Relaxed surfaces of Eu5Rh2 (C2/c)

Miller indices refer to the conventional cell with roughly a = 16.2 Å, b = 6.6 Å, c = 7.6 Å, beta = 96.5°. A slab's termination, or an adsorbate's site, needn't be the most stable one. Unless it was free, the lattice is the bulk crystal's, which may come from another functional.

A (100) slab (10 Eu and 4 Rh atoms, net moment 70.6 μB), relaxed in RPBE:
14
Lattice="6.8048 0 0 0 7.7458 0 0 0 22.6713" pbc="T T F"
Eu 6.291 3.568 7.758
Eu 0.514 7.441 7.758
Rh 5.505 1.444 9.592
Rh 1.3 5.317 9.592
Eu 2.719 2.663 9.72
Eu 4.086 6.536 9.72
Eu 6.294 3.767 11.336
Eu 0.511 7.64 11.336
Eu 4.086 0.998 12.951
Eu 2.719 4.87 12.951
Rh 1.3 2.217 13.08
Rh 5.505 6.089 13.08
Eu 0.514 0.093 14.913
Eu 6.291 3.966 14.913

A (100) slab with N added as an adsorbate (10 Eu, 1 N and 4 Rh atoms, net moment 70.1 μB), relaxed in RPBE with the first 8 atoms held:
15
Lattice="6.8048 0 0 0 7.7458 0 0 0 22.6713" pbc="T T F"
Eu 6.291 3.568 6.508
Eu 0.514 7.441 6.508
Rh 5.505 1.444 8.342
Rh 1.3 5.317 8.342
Eu 2.719 2.663 8.47
Eu 4.086 6.536 8.47
Eu 6.294 3.767 10.086
Eu 0.511 7.64 10.086
Eu 2.673 5.083 11.688
Eu 3.949 0.871 11.762
Rh 5.518 6.013 11.785
Rh 1.163 2.427 11.917
N 2.086 7.312 11.878
Eu 0.641 0.03 13.53
Eu 6.25 3.947 13.65

A (100) slab with N added as an adsorbate (10 Eu, 1 N and 4 Rh atoms, net moment 70.4 μB), relaxed in RPBE with the first 8 atoms held:
15
Lattice="6.8048 0 0 0 7.7458 0 0 0 22.6713" pbc="T T F"
Eu 6.291 3.568 6.508
Eu 0.514 7.441 6.508
Rh 5.505 1.444 8.342
Rh 1.3 5.317 8.342
Eu 2.719 2.663 8.47
Eu 4.086 6.536 8.47
Eu 6.294 3.767 10.086
Eu 0.511 7.64 10.086
Eu 4.269 1.086 11.629
Rh 1.598 2.404 11.591
Eu 2.669 4.985 11.64
Rh 5.477 6.108 11.714
N 6.343 2.117 12.231
Eu 0.436 0.401 13.529
Eu 6.131 4.003 13.581

A (111) slab (30 Eu and 12 Rh atoms, net moment 217.4 μB), relaxed in r2SCAN+rVV10:
42
Lattice="8.7633 0 0 -1.5921 9.8859 0 0 0 28.3545" pbc="T T F"
Eu -0.06 3.151 7.673
Eu 3.898 5.388 7.676
Eu 4.163 9.038 8.111
Eu 3.535 1.778 9.018
Rh 6.936 1.732 9.324
Eu -1.261 9.534 9.312
Eu 0.291 6.423 9.408
Rh 5.872 7.091 9.53
Rh 2.262 4.207 9.696
Rh 1.836 8.965 9.914
Eu 5.921 4.298 10.308
Eu 3.402 6.691 11.044
Eu 0.257 2.728 11.256
Eu 5.921 0.275 11.478
Eu 6.71 7.201 12.375
Eu 0.876 9.541 12.469
Eu 3.431 3.118 12.578
Eu 1.04 5.626 13.573
Rh 4.567 5.666 13.615
Eu 6.664 3.523 13.959
Rh 5.086 1.074 14.181
Rh 0.956 2.798 14.174
Eu 8.142 0.348 14.395
Rh -0.117 8.091 14.74
Eu 3.411 8.131 14.781
Eu 2.612 0.754 15.777
Eu 3.574 4.216 15.886
Eu 6.503 6.557 15.98
Eu 0.121 3.597 16.877
Eu 5.786 1.144 17.099
Eu 1.048 7.067 17.311
Eu -1.47 9.459 18.047
Rh 2.614 4.793 18.441
Rh 2.188 9.55 18.659
Rh 7.342 6.666 18.824
Eu 4.159 7.334 18.946
Rh 7.869 2.139 19.03
Eu 5.712 4.224 19.042
Eu 2.507 2.093 19.337
Eu 0.288 4.719 20.243
Eu 6.103 0.72 20.681
Eu 0.552 8.369 20.678

A (510) slab (40 Eu and 16 Rh atoms, net moment 291.2 μB), relaxed in r2SCAN+rVV10:
56
Lattice="7.5774 0 0 -0.9861 18.2458 0 0 0 26.113" pbc="T T F"
Eu 3.538 0.322 8.14
Eu 4.805 11.237 8.155
Eu 3.856 7.538 8.292
Eu 2.557 4.053 8.467
Rh 5.135 5.075 8.526
Eu 3.754 15.034 8.491
Eu 6.534 17.66 8.515
Rh 2.37 12.532 8.619
Eu -0.174 6.698 8.695
Eu 0.993 10.086 8.811
Eu 0.095 14.073 9.056
Eu 6.38 2.759 9.238
Rh 1.498 1.655 9.693
Rh 5.988 9.172 9.769
Rh 4.268 17.587 10.212
Rh 2.116 6.725 10.561
Eu 4.737 5.571 11.246
Eu 2.65 12.639 11.28
Eu 1.669 16.671 11.358
Eu 3.761 1.713 11.486
Eu 3.731 9.18 11.514
Eu 6.445 11.644 11.532
Eu 0.988 4.262 11.731
Eu 5.41 15.383 11.825
Eu 7.47 0.728 11.877
Eu 0.034 8.154 12.011
Rh 0.361 14.235 12.222
Rh 5.995 3.301 12.608
Rh 4.229 11.607 13.505
Rh 2.286 0.673 13.891
Eu 2.612 6.753 14.102
Eu 2.754 14.179 14.236
Eu 3.828 17.77 14.288
Eu 1.659 10.646 14.382
Eu 3.78 3.264 14.582
Eu 6.493 5.727 14.599
Eu 6.463 13.194 14.627
Eu -0.003 2.268 14.833
Eu -0.008 16.482 14.755
Eu 5.487 9.337 14.867
Rh 0.531 8.182 15.552
Rh 4.97 15.566 15.901
Rh 4.236 5.736 16.344
Rh 1.149 13.252 16.42
Eu 3.844 12.148 16.875
Eu 2.552 0.834 17.057
Eu 1.653 4.821 17.302
Eu 2.821 8.209 17.418
Rh 0.277 2.376 17.494
Rh 5.089 9.832 17.587
Eu 0.09 10.854 17.646
Eu 2.704 15.494 17.598
Eu 5.484 18.12 17.623
Eu 6.368 7.369 17.821
Eu 5.419 3.67 17.958
Eu 6.687 14.586 17.973

A (100) slab (20 Eu and 8 Rh atoms, net moment 144.1 μB), relaxed in r2SCAN+rVV10:
28
Lattice="6.5458 0 0 0 7.5774 0 0 0 30.5455" pbc="T T F"
Eu 5.996 3.505 7.73
Eu 0.55 7.294 7.73
Rh 5.348 1.431 9.565
Eu 2.562 2.602 9.613
Rh 1.198 5.22 9.565
Eu 3.983 6.391 9.613
Eu 6.012 3.705 11.267
Eu 0.534 7.494 11.267
Eu 4.011 1.013 12.649
Eu 2.535 4.802 12.649
Rh 1.395 2.206 13.052
Rh 5.151 5.995 13.052
Eu 0.507 0.017 14.764
Eu 6.038 3.805 14.764
Eu 2.765 2.63 15.782
Eu 3.78 6.419 15.782
Rh 1.878 0.441 17.494
Rh 4.668 4.229 17.494
Eu 5.807 1.633 17.897
Eu 0.738 5.422 17.897
Eu 2.739 2.73 19.279
Eu 3.807 6.519 19.279
Eu 0.71 0.045 20.933
Eu 5.835 3.833 20.933
Rh 4.471 1.216 20.981
Rh 2.075 5.005 20.981
Eu 2.723 2.93 22.816
Eu 3.823 6.719 22.816

A (31-2) slab (40 Eu and 16 Rh atoms, net moment 291.1 μB), relaxed in r2SCAN+rVV10 with the first 24 atoms held:
56
Lattice="10.921 0 0 2.4243 12.5146 0 0 0 27.8691" pbc="T T F"
Eu 5.31 7.491 11.935
Eu 6.23 0.182 12.178
Eu 5.336 3.692 12.284
Eu 8.812 8.527 12.331
Rh 3.579 9.798 12.356
Rh 3.419 1.233 12.585
Eu 9.106 2.505 12.61
Eu 1.661 7.34 12.656
Eu 11.689 10.85 12.762
Eu 1.688 3.54 13.006
Rh 7.002 5.86 13.587
Eu 6.011 10.961 13.7
Eu 9.946 5.586 14.169
Rh 8.954 10.688 14.282
Eu 0.924 0.493 14.864
Eu 4.268 5.698 15.107
Eu 3.375 9.208 15.213
Eu 4.426 1.528 15.26
Rh 10.114 2.8 15.284
Rh 1.457 6.749 15.513
Eu 7.144 8.02 15.538
Eu 8.196 0.341 15.585
Eu 7.303 3.851 15.691
Eu 10.647 9.056 15.934
Eu 5.585 7.028 8.33
Eu 7.266 2.178 9.041
Eu 12.938 10.554 9.211
Eu 9.266 10.786 9.197
Eu 10.753 7.374 9.33
Eu 10.786 2.871 9.448
Eu 3.7 1.821 9.682
Rh 5.444 4.318 9.672
Rh 7.722 8.329 9.846
Eu 2.78 5.39 9.914
Eu 5.667 10.351 10.094
Rh 3.181 8.221 10.173
Rh 8.902 0.327 10.603
Eu 8.027 5.471 10.714
Rh 10.933 5.133 11.279
Eu 1 0.137 11.479
Eu 1.612 3.895 16.39
Rh 5.024 11.414 16.59
Eu 7.93 11.076 17.155
Rh 4.63 3.706 17.266
Rh 1.855 8.327 17.696
Eu 10.29 6.197 17.775
Rh 8.235 8.218 18.023
Eu 2.256 11.157 17.955
Eu 9.833 2.212 18.187
Rh 10.513 12.229 18.197
Eu 2.746 1.162 18.422
Eu 5.204 9.173 18.539
Eu 6.69 5.762 18.672
Eu 3.019 5.994 18.659
Eu 6.266 1.855 18.828
Eu 10.372 9.519 19.539

A (311) slab (30 Eu and 12 Rh atoms, net moment 217.4 μB), relaxed in r2SCAN+rVV10 with the first 18 atoms held:
42
Lattice="10.0132 0 0 -4.3408 11.4156 0 0 0 26.5039" pbc="T T F"
Eu 7.558 1.005 11.107
Eu 2.204 5.262 11.231
Eu 2 8.866 11.771
Eu 0.987 1.707 11.895
Eu -1.129 6.468 12.097
Eu 6.056 4.317 12.176
Rh -1.228 3.498 12.554
Rh 3.437 3.219 12.833
Eu 4.553 0.526 13.074
Eu 5.386 10.097 13.43
Rh 6.501 7.404 13.671
Rh 1.153 7.125 13.95
Eu 3.882 6.307 14.328
Eu 1.054 4.156 14.407
Eu -1.062 8.917 14.609
Eu 7.938 1.758 14.733
Eu 7.735 5.362 15.273
Eu 2.38 9.618 15.396
Eu 5.094 5.99 8.095
Eu -3.182 9.654 8.109
Eu 0.252 7.777 8.649
Eu 3.18 10.043 8.59
Eu -1.417 4.205 9.428
Rh -2.379 7.08 9.443
Rh 2.95 7.346 9.473
Eu 4.073 1.935 9.704
Rh 0.766 10.815 10.25
Rh 5.451 10.656 10.542
Eu 5.347 7.745 10.992
Eu -1.796 9.76 11.123
Eu 1.721 0.863 15.381
Eu 4.592 2.878 15.512
Rh 0.147 11.383 15.962
Rh 4.832 11.224 16.254
Eu 5.865 8.688 16.8
Rh 6.988 3.277 17.031
Rh 2.304 3.543 17.06
Eu 1.342 6.419 17.076
Eu 6.759 0.58 17.914
Eu -0.327 2.846 17.855
Eu 3.107 0.969 18.395
Eu 4.844 4.633 18.409

A (10-1) slab (30 Eu and 12 Rh atoms, net moment 218.8 μB), relaxed in r2SCAN+rVV10 with the first 14 atoms held:
42
Lattice="6.5458 0 0 0 17.084 0 0 0 25.7597" pbc="T T F"
Rh 1.376 1.804 11.309
Rh 1.897 10.346 11.309
Eu 2.739 4.581 11.803
Eu 0.534 13.123 11.803
Eu 4.027 1.126 12.313
Eu 5.792 9.668 12.313
Eu 2.75 7.92 12.88
Eu 0.523 16.463 12.88
Eu 5.792 6.173 13.447
Eu 4.027 14.715 13.447
Eu 0.534 2.718 13.956
Eu 2.739 11.26 13.956
Rh 1.897 5.495 14.451
Rh 1.376 14.037 14.451
Eu 1.74 2.447 8.117
Eu 1.533 10.989 8.117
Eu 4.048 5.402 8.382
Eu 5.771 13.944 8.382
Eu 5.688 0.607 9.339
Eu 4.13 9.149 9.339
Eu 0.874 7.576 9.82
Eu 2.399 16.118 9.82
Rh 3.69 2.677 9.862
Rh 6.129 11.219 9.862
Eu 6.093 3.939 10.704
Eu 3.726 12.481 10.704
Rh 4.732 6.773 10.81
Rh 5.087 15.315 10.81
Rh 5.087 0.526 14.95
Rh 4.732 9.068 14.95
Eu 3.726 3.36 15.055
Eu 6.093 11.902 15.055
Rh 6.129 4.622 15.898
Eu 0.874 8.265 15.94
Rh 3.69 13.164 15.898
Eu 2.399 16.807 15.94
Eu 4.13 6.692 16.421
Eu 5.688 15.234 16.421
Eu 5.771 1.897 17.378
Eu 4.048 10.439 17.378
Eu 1.533 4.852 17.643
Eu 1.74 13.394 17.643

A (221) slab (40 Eu and 16 Rh atoms, net moment 290.6 μB), relaxed in r2SCAN+rVV10 with the first 26 atoms held:
56
Lattice="8.7633 0 0 -0.7394 16.4915 0 0 0 26.0386" pbc="T T F"
Rh 2.37 1.236 11.026
Eu 5.825 1.305 11.169
Rh 5.979 4.171 11.3
Eu 5.223 13.723 11.278
Eu 0.24 3.358 11.389
Eu 7.535 10.503 11.399
Eu 7.508 6.596 11.88
Eu -0.527 15.943 11.87
Rh 1.768 5.783 11.969
Eu 1.786 12.723 11.991
Eu 1.922 8.649 12.1
Rh 5.378 8.718 12.244
Eu 3.465 3.426 12.77
Eu 2.69 16.019 13.269
Rh 0.778 10.726 13.795
Eu 4.233 10.795 13.938
Eu 4.37 6.721 14.047
Rh 4.387 13.661 14.069
Eu 6.683 3.502 14.169
Eu 7.411 12.848 14.159
Eu 7.384 8.941 14.639
Eu 5.916 16.086 14.649
Rh 0.176 15.273 14.738
Eu 0.933 5.722 14.761
Eu 1.07 1.648 14.87
Rh 4.525 1.717 15.013
Eu 5 13.171 7.671
Eu 6.016 8.698 8.132
Eu 1.136 10.512 8.353
Eu 0.018 0.95 8.552
Eu 6.746 4.39 8.628
Rh 6.821 11.344 8.905
Eu 1.087 6.563 9.008
Eu -0.351 13.691 9.012
Rh 2.963 8.524 9.187
Eu 3.181 3.254 9.268
Eu 2.881 15.767 9.264
Rh 2.649 12.971 9.388
Rh 6.24 15.617 9.583
Eu 4.245 10.663 10.252
Eu 4.296 6.497 10.578
Eu 1.859 12.948 15.461
Eu 1.911 8.781 15.786
Rh -0.084 3.827 16.456
Rh 3.507 6.473 16.65
Eu 3.274 3.677 16.774
Eu 2.975 16.19 16.77
Rh 3.192 10.921 16.852
Eu 6.506 5.753 17.027
Eu 5.069 12.881 17.031
Rh 8.098 8.1 17.134
Eu -0.59 15.054 17.41
Eu 6.877 2.003 17.487
Eu 5.02 8.932 17.686
Eu 0.139 10.746 17.907
Eu 1.156 6.273 18.367

A (512) slab (50 Eu and 20 Rh atoms, net moment 363.7 μB), relaxed in r2SCAN+rVV10 with the first 24 atoms held:
70
Lattice="12.213 0 0 1.8047 15.0184 0 0 0 26.0181" pbc="T T F"
Eu 12.271 11.383 11.131
Eu 9.381 13.872 11.217
Eu 11.082 4.839 11.487
Rh 8.169 4.813 11.742
Eu 8.074 7.726 11.719
Eu 3.687 11.852 12.117
Rh 3.592 14.765 12.094
Eu 12.892 14.738 12.349
Eu 2.381 5.706 12.619
Eu 11.703 8.195 12.705
Eu 4.693 8.52 12.835
Rh 6.25 0.733 13.007
Rh 1.952 9.743 13.011
Eu 3.51 1.957 13.184
Eu 8.712 2.281 13.313
Eu 5.822 4.771 13.399
Eu 9.328 10.756 13.669
Rh 6.415 10.73 13.924
Eu 6.32 13.643 13.901
Eu 12.341 2.751 14.299
Rh 12.246 5.664 14.276
Eu 9.333 5.637 14.531
Eu 12.839 11.623 14.802
Eu 9.949 14.112 14.887
Eu 8.859 14.884 7.686
Eu 4.423 2.866 7.856
Rh 7.163 2.541 8.229
Eu 5.161 11.509 8.249
Eu 7.742 9.047 8.378
Eu 10.269 11.634 8.41
Eu 8.637 4.972 8.656
Eu 1.758 5.371 8.836
Rh 11.481 4.287 8.942
Rh 7.628 12.723 9.006
Eu 11.174 7.688 9.088
Eu 2.176 13.841 9.131
Eu 9.846 1.782 9.314
Rh 11.697 13.931 9.709
Eu 5.363 6.064 9.884
Eu 2.589 8.994 10.029
Rh 5.492 9.033 10.066
Eu 5.899 14.736 10.316
Eu 1.241 2.251 10.417
Rh 3.646 3.867 10.604
Rh 9.856 9.716 10.686
Eu 6.386 2.593 10.786
Eu 7.144 11.066 11.171
Eu 2.863 14.429 14.847
Eu 1.816 7.884 15.233
Rh 10.56 0.76 15.332
Rh 4.556 6.609 15.414
Eu 6.961 8.225 15.601
Eu 4.108 10.759 15.703
Rh 2.71 1.443 15.952
Eu 5.613 1.483 15.99
Eu 2.839 4.412 16.134
Rh 10.523 11.563 16.309
Eu 10.569 8.694 16.704
Eu 9.241 2.788 16.93
Eu 7.831 11.654 16.887
Rh 2.379 12.772 17.012
Rh 8.935 6.19 17.076
Eu 6.444 5.105 17.182
Eu 11.778 5.504 17.362
Eu 0.46 1.43 17.641
Eu 11.951 13.861 17.609
Rh 1.04 7.935 17.789
Eu 4.846 13.986 17.769
Eu 3.779 7.61 18.162
Eu 13.361 10.61 18.332

A (42-1) slab (50 Eu and 20 Rh atoms, net moment 363 μB), relaxed in r2SCAN+rVV10 with the first 28 atoms held:
70
Lattice="10.921 0 0 3.7362 14.8625 0 0 0 28.8531" pbc="T T F"
Rh 3.594 11.579 12.108
Eu 7.867 7.792 12.234
Eu 2.623 8.735 12.183
Eu 2.56 5.093 12.388
Eu 4.395 1.453 12.485
Eu 9.833 4.409 12.662
Rh 9.139 13.63 12.654
Rh 9.629 1.696 13.734
Eu 8.935 10.916 13.726
Eu 14.373 13.872 13.902
Eu 5.286 10.232 13.999
Eu 5.224 6.59 14.204
Eu 10.901 7.533 14.154
Rh 4.253 3.746 14.279
Eu 7.197 3.22 14.649
Rh 8.167 6.064 14.574
Eu 1.519 2.276 14.699
Eu 10.87 14.44 14.854
Eu 12.705 10.8 14.951
Rh 2.791 8.114 15.119
Eu 7.221 13.756 15.127
Eu 2.587 5.401 16.191
Rh 7.017 11.042 16.2
Eu 8.025 8.357 16.368
Eu 9.86 4.716 16.465
Eu 4.554 2.018 16.619
Eu 9.797 1.074 16.67
Rh 12.563 13.093 16.745
Eu 7.737 0.482 7.742
Eu 3.233 2.628 9.025
Eu 9.147 3.707 9.02
Eu 3.378 6.413 9.117
Eu 12.598 10.476 9.133
Rh 11.546 13.144 9.437
Rh 6.207 2.14 9.731
Eu 3.599 13.543 9.697
Eu 8.831 14.296 9.691
Eu 9.131 10.879 9.997
Eu 10.757 7.069 10.1
Rh 11.832 4.493 10.207
Eu 5.315 9.778 10.201
Rh 2.486 0.268 10.386
Eu 0.531 1.817 11.326
Eu 6.105 4.546 11.284
Eu 7.921 0.82 11.44
Rh 4.892 7.18 11.407
Rh 10.633 9.359 11.794
Eu 6.358 12.868 11.883
Eu 11.683 12.196 12.006
Eu 4.474 12.476 16.847
Eu 9.798 11.804 16.971
Rh 1.787 0.451 17.059
Rh 7.528 2.629 17.446
Eu 4.499 8.99 17.413
Eu 11.889 7.993 17.527
Eu 6.315 5.264 17.569
Rh 9.934 9.541 18.467
Rh 11.509 5.316 18.646
Eu 7.105 0.032 18.652
Eu 1.663 2.741 18.753
Eu 7.026 13.793 18.856
Rh 6.213 7.67 19.122
Eu 7.325 10.376 19.162
Eu 12.557 11.129 19.156
Rh 4.61 11.528 19.417
Eu 9.042 3.396 19.736
Eu 14.479 14.196 19.72
Eu 3.273 6.103 19.833
Eu 9.187 7.182 19.828
Eu 4.683 9.327 21.111

A (310) slab (30 Eu and 12 Rh atoms, net moment 218 μB), relaxed in r2SCAN+rVV10 with the first 17 atoms held:
42
Lattice="7.5774 0 0 -0.9861 12.709 0 0 0 27.9588" pbc="T T F"
Rh 5.22 2.999 11.886
Eu 1.031 8.066 11.917
Eu 3.711 5.594 12.052
Eu -0.078 4.785 12.717
Eu 2.602 2.313 12.852
Rh 5.991 7.38 12.883
Eu 2.646 11.026 13.491
Eu 6.391 1.148 13.809
Eu 6.435 10.201 14.169
Rh 1.431 0.068 14.295
Rh 2.202 5.254 14.63
Eu 3.79 7.829 14.756
Eu 4.82 4.173 15.115
Eu 0.001 7.004 15.434
Rh 4.234 10.651 16.042
Eu 1.031 3.008 16.073
Eu 3.711 0.536 16.208
Eu 3.787 10.853 7.813
Eu -0.027 10.064 8.359
Rh 5.2 8.476 8.514
Eu 2.666 7.294 8.706
Eu 3.453 3.376 9.316
Eu 6.446 6.206 9.537
Rh 5.741 11.908 9.519
Eu 7.323 2.404 9.836
Rh 1.46 5.139 10.322
Rh 2.208 10.133 10.288
Eu 4.569 0.207 10.75
Eu 4.868 9.375 11.042
Eu 0.155 12.043 11.329
Eu 1.613 10.002 16.881
Eu 6.498 12.41 16.875
Rh 6.039 2.348 17.323
Eu 2.585 6.065 17.797
Eu 5.335 8.778 17.873
Rh 0.331 7.799 18.149
Eu 6.544 5.204 18.557
Rh 1.252 12.648 18.636
Eu 3.799 2.589 19.06
Eu 3.863 11.816 19.24
Eu 0.19 1.729 19.672
Eu 0.323 10.241 20.118
